Relaxed structures: MoSi2N4 on PtS2

In the stack, the two sheets are strained by up to about 3% to share a cell.

The stack (Mo13N52Pt9S18Si26), relaxed in r2SCAN+rVV10:
118
Lattice="10.5017 0 0 -5.2509 9.0947 0 0 0 26.7756" pbc="T T F"
S 0 2.021 6.987
S 3.501 2.021 6.986
S 7.002 2.021 6.986
S -1.751 5.053 6.986
S 1.75 5.052 6.986
S 5.251 5.052 6.986
S -3.501 8.084 6.986
S 0 8.084 6.985
S 3.5 8.084 6.986
Pt 0 -0.001 8.246
Pt 3.501 -0.001 8.246
Pt 7 0 8.246
Pt -1.751 3.032 8.247
Pt 1.751 3.032 8.246
Pt 5.251 3.032 8.248
Pt -3.5 6.063 8.247
Pt 0 6.064 8.245
Pt 3.5 6.063 8.247
S 1.752 1.008 9.503
S 5.252 1.009 9.507
S 8.748 1.013 9.504
S 0.003 4.046 9.505
S 3.503 4.041 9.507
S 7.001 4.044 9.508
S -1.75 7.072 9.507
S 1.748 7.074 9.507
S 5.247 7.071 9.506
N 9.199 0.634 12.837
N 1.52 1.339 12.839
N 4.347 2.038 12.828
N 7.176 2.732 12.828
N -0.501 3.432 12.835
N 2.326 4.135 12.83
N 5.158 4.834 12.825
N -2.518 5.533 12.827
N 0.308 6.233 12.825
N 3.14 6.932 12.828
N 5.968 7.635 12.833
N -1.71 8.336 12.829
N 1.119 9.031 12.827
Si 4.753 0.405 13.314
Si 7.581 1.101 13.316
Si -0.095 1.802 13.322
Si 2.732 2.504 13.318
Si 5.561 3.202 13.314
Si -2.115 3.9 13.316
Si 0.711 4.601 13.315
Si 3.542 5.3 13.314
Si 6.37 6 13.315
Si -1.307 6.701 13.312
Si 1.523 7.398 13.312
Si 4.351 8.097 13.318
Si -3.325 8.801 13.319
N 4.754 0.404 15.052
N 7.58 1.102 15.053
N -0.094 1.802 15.057
N 2.734 2.503 15.054
N 5.561 3.202 15.052
N -2.115 3.901 15.053
N 0.714 4.601 15.053
N 3.542 5.3 15.052
N 6.369 6 15.052
N -1.306 6.7 15.051
N 1.522 7.398 15.051
N 4.35 8.098 15.055
N -3.325 8.799 15.055
Mo 0.31 0.17 16.297
Mo 3.138 0.87 16.296
Mo 5.965 1.569 16.296
Mo 8.792 2.269 16.297
Mo 1.118 2.969 16.297
Mo 3.945 3.668 16.296
Mo 6.772 4.368 16.296
Mo -0.902 5.067 16.296
Mo 1.926 5.767 16.295
Mo 4.753 6.466 16.296
Mo -2.921 7.166 16.296
Mo -0.094 7.865 16.295
Mo 2.733 8.565 16.296
N 4.753 0.403 17.539
N 7.58 1.103 17.54
N -0.094 1.802 17.54
N 2.734 2.502 17.54
N 5.561 3.201 17.538
N -2.114 3.901 17.539
N 0.714 4.601 17.539
N 3.541 5.301 17.54
N 6.369 6 17.539
N -1.305 6.699 17.539
N 1.521 7.399 17.539
N 4.349 8.099 17.54
N -3.325 8.799 17.539
Si 4.753 0.403 19.277
Si 7.58 1.103 19.278
Si -0.094 1.802 19.277
Si 2.733 2.502 19.278
Si 5.561 3.201 19.276
Si -2.113 3.901 19.277
Si 0.714 4.601 19.277
Si 3.541 5.3 19.278
Si 6.368 6 19.278
Si -1.305 6.699 19.277
Si 1.522 7.399 19.276
Si 4.349 8.099 19.277
Si -3.325 8.799 19.277
N 9.196 0.636 19.766
N 1.522 1.336 19.766
N 4.349 2.036 19.766
N 7.176 2.736 19.766
N -0.498 3.435 19.766
N 2.33 4.134 19.766
N 5.157 4.834 19.766
N -2.517 5.533 19.766
N 0.31 6.233 19.766
N 3.137 6.933 19.766
N 5.965 7.633 19.766
N -1.71 8.332 19.766
N 1.118 9.031 19.766
